Relaxed structures from a DFT study of SiH2OC(CH3)(CHC(CH3)(O)) adsorbed on Sc/Si-terminated ScSi(010) (axes c < a < b)

They can include metastable forms and reference structures, such as a clean host or a free molecule. Learned potentials proposed many of the starting structures, and made any amorphous part.

A slab (C5H9O2Sc32Si33), relaxed in rev-vdW-DF2 with the first 32 atoms held:
81
Lattice="10.8048 0 0 -0.896 10.7675 0 0 0 25" pbc="T T F"
Sc 0.619 0.673 6
Sc 6.022 0.673 6
Sc 3.096 3.365 6
Sc 8.499 3.365 6
Sc 0.171 6.057 6
Sc 5.574 6.057 6
Sc 2.648 8.749 6
Sc 8.051 8.749 6
Si 3.321 0.673 6.562
Si 8.723 0.673 6.562
Si 0.395 3.365 6.562
Si 5.798 3.365 6.562
Si 2.873 6.057 6.562
Si 8.275 6.057 6.562
Si -0.053 8.749 6.562
Si 5.35 8.749 6.562
Si 4.559 2.019 8.182
Si 9.961 2.019 8.182
Si 1.634 4.711 8.182
Si 7.036 4.711 8.182
Si 4.111 7.403 8.182
Si 9.514 7.403 8.182
Si 1.186 10.095 8.182
Si 6.588 10.095 8.182
Sc 1.858 2.019 8.744
Sc 7.26 2.019 8.744
Sc 4.335 4.711 8.744
Sc 9.738 4.711 8.744
Sc 1.41 7.403 8.744
Sc 6.812 7.403 8.744
Sc 3.887 10.095 8.744
Sc 9.289 10.095 8.744
Sc 9.97 1.986 10.933
Sc 1.64 4.719 10.931
Sc 7.019 4.693 10.942
Sc 4.133 7.417 10.93
Sc 9.511 7.406 10.924
Sc 6.595 10.061 10.939
Sc 4.539 2.043 10.962
Sc 1.175 10.131 10.951
Si 7.245 1.978 11.441
Si 4.327 4.715 11.536
Si 9.733 4.69 11.464
Si 1.425 7.438 11.46
Si 6.837 7.388 11.508
Si 3.886 10.12 11.495
Si 1.839 2.052 11.575
Si 9.3 10.069 11.557
Si 0.151 6.091 12.949
Si 8.504 3.261 12.968
Si 5.558 6.107 13.092
Si 2.645 8.787 13.129
Si 0.619 0.686 13.223
Si 6.025 0.71 13.166
Si 3.084 3.404 13.207
Si 8.062 8.675 13.2
Sc 8.714 0.643 13.583
Sc 3.337 0.685 13.617
Sc 2.836 6.129 13.644
Sc 5.341 8.767 13.584
Sc -0.022 8.655 13.723
Sc 5.926 3.481 13.793
Sc 8.271 5.82 13.809
Sc 0.26 3.582 13.887
O 6.818 4.372 15.401
H 0.021 7.538 15.574
H 10.149 2.338 15.663
C 9.683 4.514 15.667
O 0.281 4.83 15.754
Si 1.121 6.391 15.779
H 8.471 2.78 16.097
C 7.362 5.351 16.133
C 9.518 3.099 16.192
C 8.746 5.494 16.196
H 5.541 6.476 16.323
H 9.138 6.354 16.746
C 6.417 6.201 16.932
H 9.83 3.043 17.25
H 1.129 6.608 17.289
H 6.91 7.108 17.307
H 6.044 5.629 17.799

A slab (C5H9O2Sc32Si33), relaxed in rev-vdW-DF2 with the first 32 atoms held:
81
Lattice="10.8048 0 0 -0.896 10.7675 0 0 0 25" pbc="T T F"
Sc 0.619 0.673 6
Sc 6.022 0.673 6
Sc 3.096 3.365 6
Sc 8.499 3.365 6
Sc 0.171 6.057 6
Sc 5.574 6.057 6
Sc 2.648 8.749 6
Sc 8.051 8.749 6
Si 3.321 0.673 6.562
Si 8.723 0.673 6.562
Si 0.395 3.365 6.562
Si 5.798 3.365 6.562
Si 2.873 6.057 6.562
Si 8.275 6.057 6.562
Si -0.053 8.749 6.562
Si 5.35 8.749 6.562
Si 4.559 2.019 8.182
Si 9.961 2.019 8.182
Si 1.634 4.711 8.182
Si 7.036 4.711 8.182
Si 4.111 7.403 8.182
Si 9.514 7.403 8.182
Si 1.186 10.095 8.182
Si 6.588 10.095 8.182
Sc 1.858 2.019 8.744
Sc 7.26 2.019 8.744
Sc 4.335 4.711 8.744
Sc 9.738 4.711 8.744
Sc 1.41 7.403 8.744
Sc 6.812 7.403 8.744
Sc 3.887 10.095 8.744
Sc 9.289 10.095 8.744
Sc 4.52 2.004 10.937
Sc 9.948 2.003 10.928
Sc 1.657 4.734 10.93
Sc 7.021 4.696 10.939
Sc 9.521 7.436 10.924
Sc 1.187 10.135 10.938
Sc 4.146 7.393 10.959
Sc 6.597 10.052 10.96
Si 7.214 1.963 11.439
Si 9.768 4.759 11.446
Si 1.439 7.444 11.443
Si 1.824 2.043 11.505
Si 4.333 4.715 11.536
Si 3.891 10.079 11.507
Si 9.284 10.107 11.536
Si 6.841 7.362 11.562
Si 8.509 3.338 12.903
Si 0.203 6.147 12.987
Si 3.067 3.342 13.115
Si 6.014 0.636 13.175
Si 0.612 0.728 13.19
Si 5.604 6.03 13.213
Si 2.654 8.733 13.159
Si 8.068 8.705 13.215
Sc 3.32 0.669 13.585
Sc 5.754 3.307 13.591
Sc 5.348 8.737 13.616
Sc -0.032 8.773 13.571
Sc 8.711 0.689 13.657
Sc 0.332 3.522 13.73
Sc 8.452 5.885 13.846
Sc 2.784 6.004 13.804
Si 7.93 2.972 15.131
H 6.464 3.161 15.639
C 9.847 4.883 15.608
O 2.043 5.346 15.565
H 9.18 7.027 15.675
H 8.497 1.679 15.768
O 8.513 4.373 15.898
C 0.121 4.015 16.11
C 1.488 4.284 16.134
H 0.088 6.706 16.079
C 9.878 6.296 16.167
H 3.313 3.165 16.301
H -0.195 3.118 16.652
C 2.429 3.406 16.913
H 1.948 2.478 17.25
H 9.572 6.29 17.228
H 2.786 3.958 17.798

A slab (C5H9O2Sc32Si33), relaxed in rev-vdW-DF2 with the first 32 atoms held:
81
Lattice="10.8048 0 0 -0.896 10.7675 0 0 0 25" pbc="T T F"
Sc 0.619 0.673 6
Sc 6.022 0.673 6
Sc 3.096 3.365 6
Sc 8.499 3.365 6
Sc 0.171 6.057 6
Sc 5.574 6.057 6
Sc 2.648 8.749 6
Sc 8.051 8.749 6
Si 3.321 0.673 6.562
Si 8.723 0.673 6.562
Si 0.395 3.365 6.562
Si 5.798 3.365 6.562
Si 2.873 6.057 6.562
Si 8.275 6.057 6.562
Si -0.053 8.749 6.562
Si 5.35 8.749 6.562
Si 4.559 2.019 8.182
Si 9.961 2.019 8.182
Si 1.634 4.711 8.182
Si 7.036 4.711 8.182
Si 4.111 7.403 8.182
Si 9.514 7.403 8.182
Si 1.186 10.095 8.182
Si 6.588 10.095 8.182
Sc 1.858 2.019 8.744
Sc 7.26 2.019 8.744
Sc 4.335 4.711 8.744
Sc 9.738 4.711 8.744
Sc 1.41 7.403 8.744
Sc 6.812 7.403 8.744
Sc 3.887 10.095 8.744
Sc 9.289 10.095 8.744
Sc 9.967 1.988 10.938
Sc 1.641 4.674 10.93
Sc 4.12 7.408 10.921
Sc 9.497 7.388 10.944
Sc 1.182 10.093 10.931
Sc 6.608 10.112 10.928
Sc 4.545 2.056 10.954
Sc 7.014 4.736 10.963
Si 9.722 4.673 11.442
Si 7.258 2.045 11.495
Si 1.412 7.374 11.457
Si 6.803 7.41 11.534
Si 3.901 10.132 11.462
Si 9.312 10.082 11.514
Si 1.867 1.993 11.56
Si 4.315 4.744 11.575
Si 2.63 8.776 12.94
Si 0.181 5.959 12.968
Si 6.022 0.712 13.132
Si 8.024 8.802 13.097
Si 0.626 0.604 13.203
Si 3.092 3.389 13.222
Si 8.5 3.403 13.165
Si 5.555 6.098 13.209
Sc 8.713 0.693 13.584
Sc 0.385 3.339 13.581
Sc 5.812 3.378 13.618
Sc 5.307 8.816 13.623
Sc 3.354 0.568 13.739
Sc 8.401 6.172 13.787
Sc -0.056 8.525 13.812
Sc 2.733 6.301 13.904
O 9.301 7.061 15.388
H 4.767 8.943 15.597
H 1.89 5.102 15.667
C 1.369 7.279 15.652
Si 3.254 9.377 15.72
O 2.75 7.659 15.763
H 0.215 5.515 16.119
C 9.818 8.047 16.128
C 1.254 5.864 16.193
C 0.393 8.223 16.196
H 7.978 9.138 16.318
H 0.757 9.072 16.783
C 8.852 8.867 16.932
H 1.589 5.829 17.245
H 3.363 9.582 17.23
H 9.325 9.776 17.327
H 8.48 8.273 17.784

A slab (C5H9O2Sc32Si33), relaxed in rev-vdW-DF2 with the first 32 atoms held:
81
Lattice="10.8048 0 0 -0.896 10.7675 0 0 0 25" pbc="T T F"
Sc 0.619 0.673 6
Sc 6.022 0.673 6
Sc 3.096 3.365 6
Sc 8.499 3.365 6
Sc 0.171 6.057 6
Sc 5.574 6.057 6
Sc 2.648 8.749 6
Sc 8.051 8.749 6
Si 3.321 0.673 6.562
Si 8.723 0.673 6.562
Si 0.395 3.365 6.562
Si 5.798 3.365 6.562
Si 2.873 6.057 6.562
Si 8.275 6.057 6.562
Si -0.053 8.749 6.562
Si 5.35 8.749 6.562
Si 4.559 2.019 8.182
Si 9.961 2.019 8.182
Si 1.634 4.711 8.182
Si 7.036 4.711 8.182
Si 4.111 7.403 8.182
Si 9.514 7.403 8.182
Si 1.186 10.095 8.182
Si 6.588 10.095 8.182
Sc 1.858 2.019 8.744
Sc 7.26 2.019 8.744
Sc 4.335 4.711 8.744
Sc 9.738 4.711 8.744
Sc 1.41 7.403 8.744
Sc 6.812 7.403 8.744
Sc 3.887 10.095 8.744
Sc 9.289 10.095 8.744
Sc 4.566 2.052 10.924
Sc 7.037 4.75 10.938
Sc 4.097 7.386 10.928
Sc 9.474 7.388 10.937
Sc 1.17 10.079 10.939
Sc 6.611 10.117 10.93
Sc 9.995 2.009 10.959
Sc 1.641 4.668 10.96
Si 7.289 2.059 11.444
Si 1.363 7.346 11.438
Si 3.917 10.142 11.445
Si 4.329 4.722 11.535
Si 9.74 4.694 11.507
Si 6.777 7.426 11.505
Si 9.287 10.098 11.536
Si 1.886 1.978 11.562
Si 2.657 8.721 12.902
Si 6.053 0.761 12.988
Si 8.02 8.726 13.115
Si 0.649 0.646 13.213
Si 3.113 3.321 13.215
Si 8.504 3.349 13.159
Si 0.162 6.019 13.175
Si 5.566 6.11 13.189
Sc 0.392 3.353 13.616
Sc 5.818 3.388 13.571
Sc 8.273 6.052 13.585
Sc -0.097 8.69 13.591
Sc 2.86 6.072 13.657
Sc 5.284 8.903 13.727
Sc 3.496 0.501 13.845
Sc 8.633 0.621 13.806
Si 2.078 8.355 15.13
H 0.612 8.543 15.639
C 3.993 10.268 15.605
O 7 10.735 15.572
H 4.222 1.644 15.673
H 2.648 7.062 15.766
O 2.66 9.757 15.897
H 5.935 1.322 16.08
C 5.075 9.399 16.103
C 6.441 9.67 16.13
C 4.919 0.912 16.165
H 8.269 8.553 16.3
H 4.758 8.498 16.637
C 7.379 8.786 16.907
H 4.612 0.905 17.226
H 6.898 7.853 17.232
H 7.729 9.331 17.8

A slab (C5H9O2Sc32Si33), relaxed in rev-vdW-DF2 with the first 32 atoms held:
81
Lattice="10.8048 0 0 -0.896 10.7675 0 0 0 25" pbc="T T F"
Sc 0.619 0.673 6
Sc 6.022 0.673 6
Sc 3.096 3.365 6
Sc 8.499 3.365 6
Sc 0.171 6.057 6
Sc 5.574 6.057 6
Sc 2.648 8.749 6
Sc 8.051 8.749 6
Si 3.321 0.673 6.562
Si 8.723 0.673 6.562
Si 0.395 3.365 6.562
Si 5.798 3.365 6.562
Si 2.873 6.057 6.562
Si 8.275 6.057 6.562
Si -0.053 8.749 6.562
Si 5.35 8.749 6.562
Si 4.559 2.019 8.182
Si 9.961 2.019 8.182
Si 1.634 4.711 8.182
Si 7.036 4.711 8.182
Si 4.111 7.403 8.182
Si 9.514 7.403 8.182
Si 1.186 10.095 8.182
Si 6.588 10.095 8.182
Sc 1.858 2.019 8.744
Sc 7.26 2.019 8.744
Sc 4.335 4.711 8.744
Sc 9.738 4.711 8.744
Sc 1.41 7.403 8.744
Sc 6.812 7.403 8.744
Sc 3.887 10.095 8.744
Sc 9.289 10.095 8.744
Sc 4.561 2.028 10.94
Sc 1.63 4.714 10.895
Sc 4.13 7.416 10.94
Sc 9.509 7.406 10.924
Sc 9.958 2.01 10.963
Sc 7.03 4.702 10.952
Sc 1.187 10.106 10.952
Sc 6.603 10.087 10.951
Si 1.828 2.008 11.511
Si 7.262 2.024 11.535
Si 4.353 4.744 11.473
Si 9.714 4.68 11.464
Si 1.431 7.428 11.465
Si 6.823 7.387 11.522
Si 3.891 10.101 11.508
Si 9.309 10.091 11.545
Si 0.164 6.056 12.905
Si 3.1 3.388 12.954
Si 2.653 8.743 13.141
Si 0.617 0.687 13.206
Si 6.024 0.669 13.167
Si 8.516 3.366 13.19
Si 5.575 6.046 13.184
Si 8.059 8.74 13.165
Sc 8.72 0.668 13.614
Sc 5.354 8.744 13.588
Sc 3.324 0.709 13.668
Sc 5.691 3.348 13.72
Sc 2.772 5.991 13.66
Sc 8.342 6.047 13.673
Sc -0.032 8.614 13.82
Sc 0.578 3.597 13.906
O -0.086 7.533 15.545
H 4.544 3.578 15.588
C 1.558 4.915 15.617
H 3.637 5.693 15.73
Si 3.325 2.567 15.761
O 1.806 3.489 15.803
H 8.155 6.984 15.81
C 0.168 5.182 16.036
C 10.254 6.368 15.982
H 2.304 6.881 16.065
C 2.621 5.827 16.183
H -0.352 4.336 16.502
C 8.831 6.409 16.494
H 8.414 5.411 16.691
H 3.506 2.464 17.27
H 2.786 5.656 17.261
H 8.774 7 17.423
